Relaxed point defects in Sr3Cd2As2S2 (R-3m)

Each is one defect in a periodic cell, named by the atoms that it adds and removes. Nearby atoms may have rearranged, and its site needn't be the most stable one. Unless it was free, the lattice is the bulk crystal's, which may come from another functional.

One S vacancy (As14Cd14S13Sr21), relaxed in r2SCAN+rVV10:
62
Lattice="10.9397 -3.7896 0 -19.6915 -3.7896 0 10.9397 -8.8425 -14.2797" pbc="T T T"
Sr -0.001 -12.658 -14.269
Sr -4.375 -12.628 -14.278
Sr 4.371 -12.634 -14.278
Sr 8.727 -12.618 -14.269
Sr 13.151 -12.62 -14.269
Sr 17.504 -12.632 -14.278
S -6.565 -11.369 -12.58
S -2.186 -11.367 -12.589
S 2.185 -11.368 -12.588
S 6.565 -11.368 -12.581
S 10.938 -11.373 -12.589
S 15.314 -11.368 -12.582
S 19.692 -11.368 -12.583
Sr -8.75 -10.108 -10.884
Sr -4.377 -10.107 -10.885
Sr 0 -10.106 -10.894
Sr 4.374 -10.107 -10.885
Sr 8.755 -10.105 -10.883
Sr 13.125 -10.103 -10.884
Sr 17.503 -10.105 -10.884
As -0.001 -12.631 -9.013
As -6.565 -8.842 -9.011
As -2.188 -8.842 -9.012
As 2.187 -8.841 -9.012
As 6.564 -8.843 -9.013
As 10.939 -8.842 -9.006
As 15.315 -8.843 -9.011
Cd -2.188 -11.368 -8.107
Cd 2.186 -11.368 -8.108
Cd -4.376 -7.58 -8.108
Cd -0.001 -7.58 -8.102
Cd 4.376 -7.58 -8.108
Cd 8.75 -7.578 -8.104
Cd 13.127 -7.579 -8.101
Cd -10.94 -8.845 -6.172
Cd -6.563 -8.846 -6.171
Cd -2.182 -8.843 -6.171
Cd 2.186 -8.84 -6.172
Cd 6.568 -8.842 -6.173
Cd 0.001 -5.053 -6.161
Cd 4.377 -5.05 -6.172
As -13.126 -7.58 -5.268
As -8.752 -7.578 -5.269
As -4.375 -7.583 -5.27
As 0.001 -7.575 -5.258
As 4.378 -7.579 -5.27
As 8.755 -7.581 -5.261
As 2.186 -3.792 -5.259
Sr -15.318 -6.322 -3.387
Sr -10.943 -6.309 -3.387
Sr -6.563 -6.316 -3.39
Sr -2.213 -6.329 -3.401
Sr 2.213 -6.331 -3.4
Sr 6.571 -6.316 -3.388
Sr 10.94 -6.288 -3.4
S -13.135 -5.057 -1.692
S -8.748 -5.06 -1.694
S -4.383 -5.052 -1.694
S 4.384 -5.056 -1.693
S -17.499 -5.048 -1.694
S 8.75 -5.044 -1.692
Sr 0.003 -0.004 0.001
